Relaxed surfaces of Ni3GaSn2 (P6/mmm)

Miller indices refer to the conventional cell with roughly a = 5.1 Å, c = 4.3 Å. A slab's termination, or an adsorbate's site, needn't be the most stable one. Unless it was free, the lattice is the bulk crystal's, which may come from another functional.

A (10-11) slab (10 Ga, 30 Ni and 20 Sn atoms), relaxed in r2SCAN:
60
Lattice="5.0985 0 0 0 12.3246 0 0 0 29.6802" pbc="T T F"
Sn 0.239 4.413 7.705
Sn 2.311 10.575 7.705
Ni 2.106 0.429 8.873
Sn 3.029 2.758 8.88
Ni 0.444 6.591 8.873
Sn 4.619 8.921 8.88
Ga 4.726 0.207 9.028
Ga 2.922 6.37 9.028
Ni 0.544 2.417 9.325
Ni 2.005 8.579 9.325
Ni 1.532 4.655 10.148
Ni 1.017 10.817 10.148
Ni 4.144 4.6 10.24
Ni 3.504 10.762 10.24
Sn 2.352 0.527 11.281
Sn 0.197 6.689 11.281
Ga 0.008 2.866 11.656
Ni 2.567 3.03 11.709
Ga 2.541 9.029 11.656
Ni 5.081 9.192 11.709
Sn 2.722 5.536 12.265
Sn 4.926 11.698 12.265
Ni 1.174 1.45 13.315
Ni 3.738 1.396 13.324
Ni 1.375 7.612 13.315
Ni 3.91 7.559 13.324
Sn 2.454 3.439 14.301
Sn 0.096 9.602 14.301
Ga 0 5.997 14.84
Ni 2.549 5.997 14.84
Ni 0 12.159 14.84
Ga 2.549 12.159 14.84
Sn 5.003 2.392 15.379
Sn 2.645 8.555 15.379
Ni 1.189 4.435 16.356
Ni 3.723 4.382 16.366
Ni 3.924 10.544 16.366
Ni 1.361 10.598 16.356
Sn 0.173 0.296 17.416
Sn 2.377 6.458 17.416
Ni 0.018 2.802 17.971
Ga 2.558 2.965 18.024
Ni 2.532 8.964 17.971
Ga 5.09 9.128 18.024
Sn 4.901 5.305 18.399
Sn 2.746 11.467 18.399
Ni 1.595 1.232 19.44
Ni 0.955 7.394 19.44
Ni 4.082 1.177 19.532
Ni 3.566 7.339 19.532
Ni 3.093 3.415 20.355
Ni 4.555 9.577 20.355
Ga 2.176 5.624 20.652
Ga 0.373 11.787 20.652
Sn 0.479 3.073 20.801
Ni 4.655 5.403 20.807
Sn 2.07 9.236 20.801
Ni 2.993 11.565 20.807
Sn 2.788 1.419 21.975
Sn 4.86 7.581 21.975

A (10-11) slab (5 Ga, 15 Ni and 10 Sn atoms), relaxed in r2SCAN with the first 11 atoms held:
30
Lattice="5.0985 0 0 2.5493 6.1623 0 0 0 28.6535" pbc="T T F"
Ni 2.549 2.999 11.76
Ga 5.099 2.999 11.76
Sn 2.549 5.552 12.273
Ni 1.275 1.417 13.3
Ni 3.824 1.417 13.3
Sn 2.549 3.443 14.327
Ni 2.549 5.997 14.84
Ga 5.099 5.997 14.84
Sn 5.099 2.389 15.353
Ni 3.824 4.415 16.38
Ni 6.373 4.415 16.38
Ni 1.209 1.556 7.48
Ni 3.889 1.556 7.48
Sn 5.099 3.799 7.852
Ga 2.549 6.045 8.685
Ni 5.099 6.141 8.693
Sn 2.549 2.651 9.21
Ni 3.844 4.578 10.237
Ni 6.353 4.578 10.237
Sn 2.549 0.46 11.228
Sn 5.099 0.284 17.412
Ni 5.099 2.836 17.918
Ga 2.549 2.882 17.962
Sn 5.099 5.346 18.441
Ni 1.297 1.311 19.414
Ni 3.801 1.311 19.414
Sn 5.099 3.2 20.718
Ni 5.099 5.686 20.851
Ga 2.549 5.945 20.891
Sn 2.549 1.853 21.767

A (0001) slab (4 Ga, 12 Ni and 8 Sn atoms), relaxed in r2SCAN with the first 12 atoms held:
24
Lattice="5.0985 0 0 -2.5493 4.4155 0 0 0 29.325" pbc="T T F"
Sn 2.549 1.472 11.439
Sn 0 2.944 11.439
Ga 0 0 13.588
Ni 2.549 0 13.588
Ni -1.275 2.208 13.588
Ni 1.275 2.208 13.588
Sn 2.549 1.472 15.737
Sn 0 2.944 15.737
Ga 0 0 17.886
Ni 2.549 0 17.886
Ni -1.275 2.208 17.886
Ni 1.275 2.208 17.886
Sn 2.549 1.472 7.071
Sn 0 2.944 7.071
Ga 0 0 9.23
Ni 2.549 0 9.292
Ni -1.275 2.208 9.292
Ni 1.275 2.208 9.292
Sn 2.549 1.472 20.033
Sn 0 2.944 20.033
Ni 2.549 0 22.095
Ni -1.275 2.208 22.095
Ni 1.275 2.208 22.095
Ga 0 0 22.337

A (10-10) slab (8 Ga, 24 Ni and 16 Sn atoms), relaxed in r2SCAN:
48
Lattice="5.0985 0 0 0 8.5971 0 0 0 31.9418" pbc="T T F"
Ga 0 0 7.336
Ni 2.549 0 7.324
Sn 2.549 2.285 8.299
Sn 2.549 6.312 8.299
Ni 1.31 0 9.45
Ni 3.789 0 9.45
Ni 1.342 4.299 9.473
Ni 3.756 4.299 9.473
Sn 0 2.181 9.949
Sn 0 6.417 9.949
Ni 0 0 11.555
Ga 2.549 0 11.572
Ni 0 4.299 11.597
Ga 2.549 4.299 11.595
Sn 0 2.152 12.965
Sn 0 6.445 12.965
Ni 1.271 0 13.757
Ni 3.828 0 13.757
Ni 1.276 4.299 13.789
Ni 3.822 4.299 13.789
Sn 2.549 2.15 14.494
Sn 2.549 6.448 14.494
Ga 0 0 15.967
Ni 2.549 0 15.952
Ga 0 4.299 15.975
Ni 2.549 4.299 15.99
Sn 2.549 2.149 17.448
Sn 2.549 6.448 17.448
Ni 1.276 0 18.153
Ni 3.822 0 18.153
Ni 1.271 4.299 18.184
Ni 3.828 4.299 18.184
Sn 0 2.147 18.977
Sn 0 6.45 18.977
Ni 0 0 20.345
Ga 2.549 0 20.347
Ni 0 4.299 20.387
Ga 2.549 4.299 20.37
Sn 0 2.118 21.993
Sn 0 6.479 21.993
Ni 1.342 0 22.469
Ni 3.756 0 22.469
Ni 1.31 4.299 22.492
Ni 3.789 4.299 22.492
Sn 2.549 2.014 23.643
Sn 2.549 6.583 23.643
Ga 0 4.299 24.606
Ni 2.549 4.299 24.618

A (20-21) slab (6 Ga, 18 Ni and 12 Sn atoms), relaxed in r2SCAN:
36
Lattice="5.0985 0 0 2.5493 9.6647 0 0 0 24.7539" pbc="T T F"
Sn 5.099 8.563 7.011
Sn 5.099 3.382 7.433
Ni 5.099 5.995 7.517
Ga 2.549 5.855 7.586
Ni 1.183 1.001 7.71
Ni 3.916 1.001 7.71
Sn 2.549 2.684 8.981
Ni 3.855 4.858 9.445
Ni 6.342 4.858 9.445
Ni 2.549 0.008 9.472
Ga 2.549 9.597 9.486
Sn 5.099 7.15 9.725
Sn 2.549 6.418 11.076
Ni 2.549 3.827 11.349
Ga 5.099 3.799 11.353
Ni 3.824 8.657 11.436
Ni 6.373 8.657 11.436
Sn 2.549 1.264 11.68
Sn 5.099 0.543 13.074
Ni 1.275 2.814 13.318
Ni 3.824 2.814 13.318
Ni 2.549 7.644 13.405
Ga 5.099 7.672 13.4
Sn 2.549 5.053 13.678
Sn 5.099 4.321 15.029
Ni 5.099 1.799 15.282
Ga 2.549 1.875 15.268
Ni 3.855 6.613 15.309
Ni 6.342 6.613 15.309
Sn 2.549 8.787 15.773
Ni 1.366 0.805 17.044
Ni 3.732 0.805 17.044
Ni 5.099 5.476 17.237
Ga 2.549 5.616 17.168
Sn 5.099 8.089 17.32
Sn 5.099 2.908 17.743

A (0001) slab (2 Ga, 6 Ni and 4 Sn atoms), relaxed in RPBE with the first 6 atoms held:
12
Lattice="5.2097 0 0 -2.6048 4.5117 0 0 0 20.8555" pbc="T T F"
Ga 0 0 5.731
Ni 2.605 0 5.979
Ni -1.302 2.256 5.979
Ni 1.302 2.256 5.979
Sn 2.605 1.504 8.082
Sn 0 3.008 8.082
Ga 0 0 10.338
Ni 2.605 0 10.266
Ni -1.302 2.256 10.266
Ni 1.302 2.256 10.266
Sn 2.605 1.504 12.534
Sn 0 3.008 12.534

A (0001) slab (2 Ga, 6 Ni and 4 Sn atoms), relaxed in RPBE with the first 6 atoms held:
12
Lattice="5.2097 0 0 -2.6048 4.5117 0 0 0 20.8555" pbc="T T F"
Sn 2.605 1.504 5.82
Sn 0 3.008 5.82
Ga 0 0 8.082
Ni 2.605 0 8.082
Ni -1.302 2.256 8.082
Ni 1.302 2.256 8.082
Sn 2.605 1.504 10.274
Sn 0 3.008 10.274
Ni 2.605 0 12.377
Ni -1.302 2.256 12.377
Ni 1.302 2.256 12.377
Ga 0 0 12.624

A (0001) slab with H added as an adsorbate (6 Ga, 1 H, 18 Ni and 12 Sn atoms), relaxed in RPBE with the first 18 atoms held:
37
Lattice="0 9.0234 0 -7.8145 4.5117 0 0 0 20.8555" pbc="T T F"
Sn -2.605 1.504 5.82
Sn -5.21 3.008 5.82
Sn 0 3.008 5.82
Sn -5.21 6.016 5.82
Sn 0 6.016 5.82
Sn -2.605 7.52 5.82
Ga 0 0 8.082
Ni -3.907 2.256 8.082
Ni -1.302 2.256 8.082
Ni -5.21 4.512 8.082
Ga -2.605 4.512 8.082
Ni 0 4.512 8.082
Ni -6.512 6.768 8.082
Ni -3.907 6.768 8.082
Ni -1.302 6.768 8.082
Ga -5.21 9.023 8.082
Ni -2.605 9.023 8.082
Ni -6.512 11.279 8.082
Sn -2.605 1.504 10.251
Sn -5.194 2.999 10.271
Sn -0.016 2.999 10.271
Sn -5.21 6.016 10.255
Sn 0 6.016 10.255
Sn -2.605 7.538 10.271
Ni -3.9 2.252 12.42
Ni -1.309 2.252 12.42
Ni -5.195 4.51 12.357
Ni -0.014 4.51 12.357
Ni -6.521 6.756 12.357
Ni -3.913 6.781 12.357
Ni -1.297 6.781 12.357
Ni -2.605 9.031 12.42
Ni -6.503 11.268 12.357
Ga -7.785 4.495 12.593
Ga -2.605 4.546 12.593
Ga -5.239 9.006 12.593
H -2.605 1.504 13.252

A (0001) slab with CO added as an adsorbate (1 C, 6 Ga, 18 Ni, 1 O and 12 Sn atoms), relaxed in RPBE with the first 18 atoms held:
38
Lattice="0 9.0234 0 -7.8145 4.5117 0 0 0 20.8555" pbc="T T F"
Sn -2.605 1.504 5.82
Sn -5.21 3.008 5.82
Sn 0 3.008 5.82
Sn -5.21 6.016 5.82
Sn 0 6.016 5.82
Sn -2.605 7.52 5.82
Ga 0 0 8.082
Ni -3.907 2.256 8.082
Ni -1.302 2.256 8.082
Ni -5.21 4.512 8.082
Ga -2.605 4.512 8.082
Ni 0 4.512 8.082
Ni -6.512 6.768 8.082
Ni -3.907 6.768 8.082
Ni -1.302 6.768 8.082
Ga -5.21 9.023 8.082
Ni -2.605 9.023 8.082
Ni -6.512 11.279 8.082
Sn -2.607 1.505 10.26
Sn -5.187 2.994 10.273
Sn -0.027 2.995 10.273
Sn -5.212 6.016 10.256
Sn -0.002 6.017 10.256
Sn -2.607 7.549 10.273
Ni -5.181 4.508 12.364
Ni -0.038 4.508 12.364
Ni -6.537 6.743 12.364
Ni -3.923 6.802 12.364
Ni -1.295 6.801 12.364
Ni -6.495 11.256 12.365
Ni -3.891 2.246 12.502
Ni -1.327 2.247 12.502
Ni -2.61 9.049 12.502
Ga -7.754 4.476 12.611
Ga -2.609 4.59 12.611
Ga -5.28 8.988 12.611
C -2.609 1.506 13.789
O -2.608 1.506 14.983

A (0001) slab with CO added as an adsorbate (1 C, 6 Ga, 18 Ni, 1 O and 12 Sn atoms), relaxed in RPBE with the first 18 atoms held:
38
Lattice="0 9.0234 0 -7.8145 4.5117 0 0 0 20.8555" pbc="T T F"
Sn -2.605 1.504 5.82
Sn -5.21 3.008 5.82
Sn 0 3.008 5.82
Sn -5.21 6.016 5.82
Sn 0 6.016 5.82
Sn -2.605 7.52 5.82
Ga 0 0 8.082
Ni -3.907 2.256 8.082
Ni -1.302 2.256 8.082
Ni -5.21 4.512 8.082
Ga -2.605 4.512 8.082
Ni 0 4.512 8.082
Ni -6.512 6.768 8.082
Ni -3.907 6.768 8.082
Ni -1.302 6.768 8.082
Ga -5.21 9.023 8.082
Ni -2.605 9.023 8.082
Ni -6.512 11.279 8.082
Sn -2.587 1.514 10.288
Sn -0.017 2.998 10.286
Sn -5.22 6.023 10.251
Sn -2.607 7.532 10.251
Sn -7.813 10.515 10.251
Sn -5.2 12.023 10.251
Ni -5.212 4.511 12.35
Ni -1.305 6.766 12.35
Ni -6.491 6.766 12.366
Ni -3.915 6.778 12.352
Ni -7.805 9.042 12.366
Ni -2.616 9.004 12.366
Ni -6.507 11.267 12.352
Ni -3.93 11.28 12.366
Ni -1.302 2.256 12.541
Ga -2.643 4.571 12.565
Ga -5.211 9.023 12.608
Ga -7.782 13.473 12.565
C -1.267 2.276 14.306
O -1.242 2.291 15.466
